Relaxed structures from a DFT study of interstitial F at the threading edge (a-type) dislocation in GaN (P63mc)

They can include metastable forms and reference structures, such as a clean host or a free molecule. Learned potentials proposed many of the starting structures, and made any amorphous part.

The defect in the perfect supercell (FGa336N336, charge +1), relaxed in r2SCAN:
673
Lattice="17.5099 -19.2996 0 20.6935 19.2996 0 0 0 10.3674" pbc="T T T"
Ga 17.482 -17.451 0.02
Ga 15.9 -14.696 0.006
Ga 19.078 -14.688 0.015
Ga 22.292 -14.664 0.029
Ga 14.316 -11.943 0.001
Ga 17.497 -11.934 0.006
Ga 20.679 -11.915 0.018
Ga 23.882 -11.922 0.013
Ga 15.91 -9.183 0
Ga 19.091 -9.17 0.005
Ga 22.282 -9.171 0.005
Ga 25.47 -9.176 0.003
Ga 17.504 -6.422 -0.001
Ga 20.69 -6.42 0
Ga 23.875 -6.421 0
Ga 27.059 -6.426 -0.001
Ga 4.78 -0.977 0.019
Ga 1.585 -0.947 0.018
Ga 33.416 -0.921 0.001
Ga 36.596 -0.925 0.005
Ga 31.824 1.839 0
Ga 35.001 1.84 0.005
Ga 7.975 4.614 0.012
Ga 33.415 4.598 0.001
Ga 9.551 7.362 0.002
Ga 11.14 10.114 -0.001
Ga 22.277 12.853 -0.001
Ga 17.499 15.618 0
Ga 20.683 15.61 0.003
Ga 23.869 15.597 0.004
N 9.547 -9.194 1.949
N 7.956 -6.44 1.948
N 11.142 -6.44 1.948
N 14.323 -6.433 1.95
N 6.366 -3.685 1.948
N 9.554 -3.688 1.947
N 12.735 -3.679 1.947
N 15.917 -3.673 1.949
N 7.963 -0.943 1.93
N 11.147 -0.922 1.946
N 14.328 -0.918 1.947
N 17.51 -0.915 1.948
N 20.692 -0.915 1.949
N 23.875 -0.915 1.95
N 3.177 1.843 1.94
N 6.378 1.835 1.938
N 9.574 1.846 1.935
N 12.742 1.84 1.947
N 15.921 1.841 1.948
N 19.101 1.841 1.948
N 22.283 1.841 1.949
N 25.466 1.841 1.949
N 14.324 4.597 1.949
N 17.507 4.597 1.948
N 20.69 4.597 1.948
N 23.873 4.596 1.949
N 27.056 4.596 1.949
N 15.913 7.353 1.95
N 19.096 7.352 1.949
N 22.28 7.352 1.949
N 25.464 7.351 1.949
N 28.648 7.351 1.949
N 20.687 10.106 1.95
N 23.872 10.106 1.949
N 27.056 10.106 1.949
N 25.464 12.861 1.95
N 17.501 -17.46 1.964
N 15.913 -14.703 1.958
N 19.096 -14.698 1.961
N 22.282 -14.691 1.967
N 11.138 -11.949 1.951
N 14.321 -11.947 1.953
N 17.503 -11.943 1.958
N 20.685 -11.935 1.966
N 23.877 -11.938 1.963
N 12.731 -9.193 1.95
N 15.912 -9.188 1.953
N 19.094 -9.181 1.956
N 22.282 -9.181 1.957
N 25.467 -9.183 1.956
N 17.505 -6.427 1.952
N 20.69 -6.426 1.953
N 23.875 -6.426 1.953
N 27.058 -6.428 1.952
N 30.24 -6.432 1.951
N 19.1 -3.671 1.95
N 22.283 -3.67 1.951
N 25.467 -3.671 1.951
N 28.649 -3.673 1.951
N 31.831 -3.675 1.952
N 4.774 -0.951 1.954
N 1.587 -0.924 1.962
N 27.058 -0.916 1.95
N 30.24 -0.917 1.951
N 33.422 -0.919 1.953
N 36.606 -0.92 1.956
N 28.648 1.84 1.95
N 31.83 1.839 1.952
N 35.013 1.839 1.956
N 7.963 4.601 1.961
N 11.141 4.598 1.951
N 30.239 4.595 1.95
N 33.423 4.596 1.953
N 9.546 7.356 1.956
N 12.729 7.354 1.951
N 11.138 10.112 1.953
N 14.321 10.11 1.951
N 17.504 10.109 1.95
N 15.912 12.866 1.951
N 19.095 12.864 1.951
N 22.278 12.86 1.951
N 17.504 15.623 1.953
N 20.687 15.621 1.955
N 23.87 15.612 1.955
Ga 4.787 0.894 2.527
Ga 7.997 0.899 2.542
Ga 14.314 -15.621 2.594
Ga 17.498 -15.616 2.599
Ga 20.694 -15.602 2.577
Ga 12.726 -12.865 2.591
Ga 15.909 -12.86 2.595
Ga 19.095 -12.848 2.6
Ga 22.284 -12.842 2.605
Ga 11.138 -10.11 2.589
Ga 14.321 -10.106 2.591
Ga 17.503 -10.098 2.593
Ga 20.688 -10.089 2.598
Ga 23.876 -10.094 2.597
Ga 27.058 -10.104 2.594
Ga 9.55 -7.358 2.587
Ga 12.734 -7.354 2.588
Ga 15.915 -7.346 2.59
Ga 19.097 -7.339 2.592
Ga 22.283 -7.339 2.593
Ga 25.467 -7.343 2.592
Ga 28.648 -7.349 2.591
Ga 4.775 -4.606 2.59
Ga 7.964 -4.606 2.586
Ga 11.148 -4.603 2.586
Ga 14.328 -4.594 2.588
Ga 17.509 -4.588 2.589
Ga 20.692 -4.586 2.59
Ga 23.875 -4.587 2.59
Ga 27.057 -4.59 2.59
Ga 30.238 -4.595 2.59
Ga 3.179 -1.86 2.599
Ga 6.383 -1.855 2.596
Ga 9.563 -1.851 2.584
Ga 12.741 -1.841 2.586
Ga 15.921 -1.835 2.587
Ga 19.102 -1.832 2.588
Ga 22.283 -1.832 2.589
Ga 25.465 -1.833 2.589
Ga 28.646 -1.836 2.59
Ga 31.826 -1.839 2.591
Ga 35.007 -1.843 2.592
Ga 1.577 0.911 2.575
Ga 11.158 0.915 2.586
Ga 14.333 0.92 2.586
Ga 17.512 0.922 2.587
Ga 20.692 0.923 2.588
Ga 23.873 0.923 2.588
Ga 27.055 0.921 2.589
Ga 30.235 0.92 2.59
Ga 33.414 0.918 2.592
Ga 36.593 0.914 2.596
Ga 6.377 3.679 2.589
Ga 9.557 3.677 2.595
Ga 12.736 3.678 2.588
Ga 15.917 3.678 2.587
Ga 19.099 3.678 2.587
Ga 22.281 3.678 2.588
Ga 25.463 3.677 2.588
Ga 28.645 3.677 2.589
Ga 31.827 3.677 2.591
Ga 7.959 6.44 2.604
Ga 11.141 6.435 2.592
Ga 14.322 6.434 2.589
Ga 17.505 6.433 2.588
Ga 20.688 6.433 2.588
Ga 23.872 6.433 2.588
Ga 27.055 6.433 2.588
Ga 30.237 6.433 2.589
Ga 12.73 9.192 2.59
Ga 15.912 9.189 2.589
Ga 19.095 9.187 2.588
Ga 22.279 9.187 2.588
Ga 25.464 9.187 2.588
Ga 28.648 9.187 2.588
Ga 14.319 11.947 2.59
Ga 17.502 11.944 2.589
Ga 20.685 11.94 2.59
Ga 23.872 11.94 2.589
Ga 27.058 11.941 2.588
Ga 15.909 14.701 2.59
Ga 19.091 14.697 2.591
Ga 22.276 14.691 2.592
Ga 20.678 17.451 2.595
N 14.321 -15.623 4.547
N 12.73 -12.866 4.544
N 15.913 -12.865 4.547
N 11.139 -10.111 4.542
N 14.324 -10.11 4.543
N 17.506 -10.103 4.546
N 20.688 -10.094 4.548
N 23.872 -10.098 4.549
N 27.054 -10.109 4.547
N 9.55 -7.357 4.54
N 12.736 -7.357 4.54
N 28.647 -7.351 4.544
N 15.917 -7.35 4.542
N 19.098 -7.341 4.544
N 22.282 -7.341 4.545
N 25.466 -7.345 4.544
N 4.772 -4.599 4.543
N 7.96 -4.602 4.539
N 11.15 -4.605 4.538
N 14.329 -4.597 4.54
N 17.51 -4.589 4.541
N 20.692 -4.587 4.543
N 23.875 -4.588 4.543
N 27.057 -4.591 4.543
N 30.239 -4.595 4.543
N 3.173 -1.851 4.55
N 9.565 -1.855 4.534
N 12.744 -1.844 4.538
N 15.922 -1.836 4.539
N 19.102 -1.833 4.541
N 22.284 -1.833 4.541
N 25.466 -1.834 4.542
N 28.648 -1.836 4.542
N 31.829 -1.838 4.543
N 35.012 -1.839 4.546
N 4.758 0.878 4.484
N 8.016 0.886 4.462
N 11.16 0.913 4.537
N 14.334 0.919 4.538
N 17.512 0.922 4.54
N 20.692 0.923 4.54
N 23.874 0.923 4.541
N 27.056 0.921 4.541
N 30.238 0.92 4.542
N 33.419 0.918 4.544
N 36.604 0.918 4.549
N 6.366 3.655 4.54
N 9.547 3.672 4.549
N 12.731 3.678 4.542
N 15.914 3.679 4.54
N 19.098 3.679 4.54
N 22.281 3.679 4.54
N 25.464 3.678 4.541
N 28.648 3.677 4.542
N 31.831 3.676 4.543
N 11.135 6.433 4.545
N 14.32 6.435 4.542
N 17.504 6.435 4.541
N 20.688 6.434 4.54
N 23.872 6.434 4.541
N 27.056 6.433 4.541
N 30.239 6.433 4.542
N 12.728 9.191 4.543
N 15.911 9.191 4.542
N 19.094 9.189 4.541
N 22.279 9.19 4.541
N 25.464 9.189 4.541
N 28.648 9.188 4.541
N 14.32 11.947 4.543
N 17.502 11.946 4.542
N 20.685 11.944 4.542
N 23.872 11.945 4.542
N 27.057 11.944 4.541
N 15.911 14.704 4.543
N 19.093 14.702 4.544
N 22.276 14.697 4.544
N 20.685 17.461 4.549
N 17.506 -15.622 4.554
N 20.692 -15.609 4.558
N 19.097 -12.86 4.554
N 22.28 -12.858 4.55
N 6.372 -1.841 4.55
N 1.589 0.921 4.554
N 7.949 6.428 4.557
Ga 3.213 1.845 4.968
Ga 6.389 1.773 5.078
Ga 17.49 -17.457 5.179
Ga 15.902 -14.697 5.187
Ga 19.086 -14.688 5.184
Ga 22.306 -14.7 5.206
Ga 11.134 -11.947 5.181
Ga 14.316 -11.943 5.183
Ga 17.498 -11.934 5.184
Ga 20.69 -11.926 5.188
Ga 23.875 -11.933 5.187
Ga 9.546 -9.194 5.18
Ga 12.73 -9.191 5.181
Ga 15.91 -9.183 5.183
Ga 19.094 -9.173 5.184
Ga 22.282 -9.174 5.187
Ga 25.468 -9.179 5.184
Ga 7.958 -6.442 5.178
Ga 11.144 -6.441 5.178
Ga 14.324 -6.432 5.18
Ga 17.505 -6.423 5.181
Ga 20.69 -6.421 5.183
Ga 23.876 -6.423 5.183
Ga 27.058 -6.427 5.182
Ga 30.239 -6.433 5.182
Ga 6.371 -3.689 5.177
Ga 9.56 -3.69 5.175
Ga 12.739 -3.68 5.178
Ga 15.918 -3.672 5.179
Ga 19.1 -3.668 5.181
Ga 22.284 -3.668 5.181
Ga 25.466 -3.67 5.181
Ga 28.648 -3.673 5.181
Ga 31.828 -3.677 5.182
Ga 1.586 -0.935 5.173
Ga 4.775 -0.941 5.176
Ga 7.982 -0.923 5.178
Ga 11.154 -0.927 5.174
Ga 14.332 -0.918 5.177
Ga 17.512 -0.914 5.179
Ga 20.693 -0.913 5.18
Ga 23.874 -0.914 5.18
Ga 27.056 -0.916 5.181
Ga 30.236 -0.918 5.182
Ga 33.416 -0.921 5.183
Ga 36.596 -0.924 5.184
Ga 9.564 1.825 5.166
Ga 12.746 1.838 5.176
Ga 15.923 1.841 5.178
Ga 19.102 1.842 5.179
Ga 22.283 1.841 5.179
Ga 25.464 1.841 5.18
Ga 28.644 1.84 5.181
Ga 31.824 1.839 5.182
Ga 35.001 1.84 5.181
Ga 7.951 4.582 5.186
Ga 11.14 4.595 5.184
Ga 14.324 4.597 5.18
Ga 17.507 4.597 5.179
Ga 20.689 4.596 5.179
Ga 23.872 4.596 5.179
Ga 27.054 4.596 5.18
Ga 30.235 4.596 5.181
Ga 33.416 4.598 5.183
Ga 9.547 7.353 5.185
Ga 12.73 7.353 5.182
Ga 15.913 7.352 5.18
Ga 19.096 7.35 5.18
Ga 22.28 7.35 5.18
Ga 25.463 7.35 5.18
Ga 28.646 7.351 5.18
Ga 11.138 10.111 5.183
Ga 14.32 10.109 5.181
Ga 17.503 10.106 5.181
Ga 20.686 10.103 5.18
Ga 23.872 10.104 5.18
Ga 27.056 10.104 5.179
Ga 15.91 12.863 5.181
Ga 19.093 12.859 5.181
Ga 22.277 12.854 5.181
Ga 25.466 12.857 5.18
Ga 17.499 15.618 5.182
Ga 20.684 15.611 5.18
Ga 23.87 15.603 5.183
N 6.544 1.28 6.898
N 17.445 -17.453 7.138
N 15.903 -14.7 7.141
N 19.064 -14.678 7.142
N 22.195 -14.476 7.14
N 11.135 -11.948 7.134
N 14.315 -11.946 7.136
N 17.483 -11.929 7.137
N 20.642 -11.869 7.14
N 23.881 -11.902 7.143
N 9.546 -9.196 7.132
N 12.729 -9.195 7.133
N 15.906 -9.182 7.135
N 19.077 -9.157 7.136
N 22.279 -9.168 7.141
N 25.474 -9.171 7.137
N 7.956 -6.445 7.131
N 11.145 -6.449 7.131
N 14.322 -6.433 7.133
N 17.5 -6.419 7.134
N 20.688 -6.42 7.136
N 23.876 -6.421 7.136
N 27.061 -6.424 7.135
N 30.24 -6.432 7.135
N 6.364 -3.696 7.13
N 9.567 -3.716 7.128
N 12.739 -3.683 7.131
N 15.917 -3.671 7.132
N 19.1 -3.668 7.133
N 22.284 -3.668 7.134
N 25.468 -3.67 7.134
N 28.65 -3.672 7.134
N 31.83 -3.676 7.135
N 4.716 -0.986 7.132
N 8.022 -0.997 7.131
N 1.57 -0.931 7.135
N 11.164 -0.93 7.128
N 14.335 -0.917 7.13
N 17.512 -0.914 7.132
N 20.693 -0.914 7.133
N 23.875 -0.914 7.133
N 27.057 -0.915 7.134
N 30.238 -0.917 7.135
N 33.418 -0.919 7.136
N 36.596 -0.921 7.141
N 9.61 1.834 7.125
N 12.76 1.842 7.128
N 15.926 1.842 7.131
N 19.103 1.842 7.132
N 22.284 1.842 7.132
N 25.465 1.841 7.133
N 28.645 1.84 7.133
N 31.822 1.841 7.135
N 34.987 1.845 7.135
F 2.792 1.94 7.062
N 5.432 2.368 7.074
N 7.913 4.584 7.147
N 11.126 4.595 7.137
N 14.32 4.598 7.133
N 17.506 4.597 7.132
N 20.689 4.597 7.132
N 23.873 4.596 7.132
N 27.055 4.596 7.133
N 30.237 4.596 7.134
N 33.417 4.598 7.136
N 9.542 7.354 7.138
N 12.726 7.352 7.135
N 15.912 7.353 7.133
N 19.096 7.351 7.133
N 22.28 7.351 7.132
N 25.463 7.351 7.132
N 28.646 7.351 7.133
N 11.138 10.111 7.136
N 14.32 10.109 7.134
N 17.503 10.107 7.133
N 20.686 10.104 7.133
N 23.871 10.104 7.133
N 27.055 10.105 7.132
N 15.911 12.865 7.135
N 19.093 12.86 7.134
N 22.275 12.852 7.134
N 25.462 12.858 7.133
N 17.501 15.62 7.136
N 20.682 15.609 7.134
N 23.858 15.598 7.137
Ga 14.305 -15.617 7.778
Ga 17.479 -15.611 7.789
Ga 20.692 -15.362 7.838
Ga 12.722 -12.863 7.775
Ga 15.899 -12.856 7.779
Ga 19.071 -12.807 7.78
Ga 22.253 -12.698 7.801
Ga 11.136 -10.111 7.773
Ga 14.318 -10.106 7.775
Ga 17.495 -10.085 7.777
Ga 23.883 -10.066 7.781
Ga 27.058 -10.103 7.776
Ga 20.669 -10.045 7.782
Ga 9.55 -7.36 7.771
Ga 12.736 -7.358 7.772
Ga 15.913 -7.343 7.774
Ga 19.091 -7.324 7.776
Ga 22.283 -7.328 7.777
Ga 25.47 -7.335 7.776
Ga 28.648 -7.349 7.774
Ga 4.771 -4.61 7.773
Ga 7.966 -4.612 7.769
Ga 11.158 -4.617 7.771
Ga 14.331 -4.595 7.771
Ga 17.508 -4.583 7.773
Ga 20.692 -4.581 7.774
Ga 23.875 -4.583 7.774
Ga 27.058 -4.588 7.774
Ga 30.237 -4.595 7.774
Ga 3.15 -1.886 7.791
Ga 6.397 -1.865 7.753
Ga 9.599 -1.89 7.769
Ga 12.753 -1.845 7.769
Ga 15.924 -1.834 7.771
Ga 19.103 -1.831 7.772
Ga 22.284 -1.83 7.772
Ga 25.465 -1.832 7.773
Ga 28.645 -1.835 7.773
Ga 31.823 -1.84 7.774
Ga 34.997 -1.847 7.777
Ga 1.343 0.806 7.848
Ga 8.112 0.834 7.801
Ga 11.19 0.91 7.766
Ga 14.343 0.92 7.77
Ga 17.515 0.923 7.771
Ga 20.693 0.924 7.771
Ga 23.873 0.923 7.772
Ga 27.053 0.922 7.772
Ga 30.23 0.92 7.774
Ga 33.399 0.917 7.776
Ga 36.54 0.914 7.781
Ga 9.533 3.669 7.772
Ga 12.729 3.678 7.77
Ga 15.915 3.679 7.771
Ga 19.098 3.679 7.771
Ga 22.281 3.678 7.771
Ga 25.463 3.678 7.772
Ga 28.644 3.677 7.772
Ga 31.823 3.678 7.774
Ga 6.246 3.865 7.83
Ga 7.952 6.448 7.778
Ga 11.137 6.434 7.775
Ga 14.321 6.434 7.772
Ga 17.504 6.433 7.772
Ga 20.688 6.433 7.771
Ga 23.871 6.432 7.771
Ga 27.054 6.432 7.772
Ga 30.235 6.433 7.773
Ga 12.729 9.191 7.774
Ga 15.911 9.188 7.773
Ga 19.094 9.186 7.772
Ga 22.279 9.185 7.772
Ga 25.463 9.186 7.772
Ga 28.647 9.187 7.772
Ga 14.319 11.946 7.774
Ga 17.5 11.941 7.773
Ga 20.683 11.935 7.774
Ga 23.871 11.937 7.773
Ga 27.057 11.939 7.771
Ga 15.906 14.699 7.774
Ga 19.084 14.69 7.775
Ga 22.27 14.678 7.777
Ga 20.652 17.424 7.778
Ga 4.95 0.741 7.879
N 14.32 -15.624 9.731
N 17.503 -15.622 9.738
N 20.694 -15.619 9.725
N 12.73 -12.867 9.728
N 15.913 -12.864 9.732
N 19.097 -12.859 9.734
N 22.273 -12.829 9.75
N 11.14 -10.111 9.726
N 14.324 -10.11 9.728
N 17.506 -10.103 9.73
N 20.684 -10.087 9.735
N 23.873 -10.092 9.734
N 27.055 -10.103 9.729
N 9.55 -7.357 9.724
N 12.735 -7.356 9.725
N 15.917 -7.349 9.727
N 19.097 -7.339 9.729
N 22.282 -7.339 9.729
N 25.466 -7.342 9.729
N 28.648 -7.349 9.727
N 4.771 -4.6 9.726
N 7.962 -4.603 9.722
N 11.149 -4.604 9.724
N 14.329 -4.596 9.724
N 17.509 -4.588 9.726
N 20.692 -4.586 9.726
N 23.875 -4.587 9.727
N 27.057 -4.59 9.727
N 30.239 -4.594 9.727
N 3.17 -1.854 9.737
N 9.566 -1.853 9.722
N 6.37 -1.849 9.709
N 12.743 -1.842 9.722
N 15.921 -1.836 9.724
N 19.102 -1.833 9.725
N 22.284 -1.832 9.725
N 25.466 -1.833 9.726
N 28.648 -1.835 9.726
N 31.83 -1.838 9.727
N 35.012 -1.839 9.729
N 1.583 0.916 9.732
N 7.982 0.914 9.737
N 11.158 0.914 9.719
N 14.333 0.919 9.723
N 17.511 0.922 9.724
N 20.692 0.923 9.724
N 23.874 0.923 9.725
N 27.056 0.922 9.725
N 30.238 0.92 9.727
N 33.419 0.918 9.729
N 36.602 0.918 9.733
N 9.546 3.681 9.723
N 12.731 3.677 9.724
N 15.914 3.678 9.724
N 19.098 3.679 9.724
N 22.281 3.679 9.724
N 25.464 3.678 9.725
N 28.647 3.677 9.726
N 31.83 3.676 9.727
N 7.952 6.445 9.731
N 11.136 6.437 9.729
N 14.32 6.435 9.726
N 17.504 6.434 9.725
N 20.688 6.434 9.724
N 23.872 6.434 9.724
N 27.056 6.433 9.725
N 30.239 6.433 9.726
N 12.728 9.192 9.727
N 15.911 9.191 9.726
N 19.094 9.189 9.725
N 22.279 9.189 9.725
N 25.464 9.189 9.725
N 28.648 9.188 9.725
N 14.32 11.948 9.726
N 17.502 11.946 9.726
N 20.685 11.943 9.726
N 23.871 11.944 9.726
N 27.057 11.944 9.724
N 15.911 14.704 9.727
N 19.093 14.702 9.728
N 22.274 14.696 9.729
N 20.685 17.459 9.73
N 4.789 0.879 9.77
N 6.364 3.712 9.762
Ga 3.191 1.835 10.347
Ga 11.134 -11.947 10.365
Ga 9.546 -9.194 10.364
Ga 12.729 -9.191 10.365
Ga 7.959 -6.442 10.362
Ga 11.143 -6.44 10.364
Ga 14.324 -6.432 10.364
Ga 30.239 -6.432 10.366
Ga 6.372 -3.692 10.361
Ga 9.559 -3.69 10.364
Ga 12.739 -3.679 10.362
Ga 15.918 -3.671 10.364
Ga 19.1 -3.668 10.365
Ga 22.283 -3.667 10.365
Ga 25.466 -3.669 10.365
Ga 28.648 -3.673 10.366
Ga 31.828 -3.677 10.366
Ga 7.972 -0.942 10.354
Ga 11.154 -0.924 10.361
Ga 14.332 -0.918 10.362
Ga 17.511 -0.914 10.363
Ga 20.693 -0.913 10.364
Ga 23.874 -0.914 10.364
Ga 27.056 -0.915 10.365
Ga 30.236 -0.918 10.366
Ga 9.582 1.845 10.362
Ga 12.746 1.839 10.363
Ga 15.922 1.841 10.363
Ga 19.102 1.842 10.363
Ga 22.283 1.842 10.363
Ga 25.464 1.841 10.364
Ga 28.645 1.84 10.365
Ga 6.397 1.857 10.355
Ga 11.145 4.599 10.364
Ga 14.325 4.597 10.363
Ga 17.507 4.596 10.363
Ga 20.689 4.596 10.363
Ga 23.872 4.596 10.363
Ga 27.054 4.596 10.364
Ga 30.235 4.596 10.365
Ga 12.731 7.355 10.366
Ga 15.913 7.352 10.364
Ga 19.096 7.35 10.364
Ga 22.28 7.35 10.363
Ga 25.463 7.35 10.363
Ga 28.646 7.351 10.364
Ga 14.321 10.109 10.365
Ga 17.503 10.106 10.365
Ga 20.686 10.103 10.364
Ga 23.872 10.103 10.364
Ga 27.056 10.104 10.363
Ga 15.91 12.864 10.366
Ga 19.093 12.859 10.366
Ga 25.466 12.856 10.364
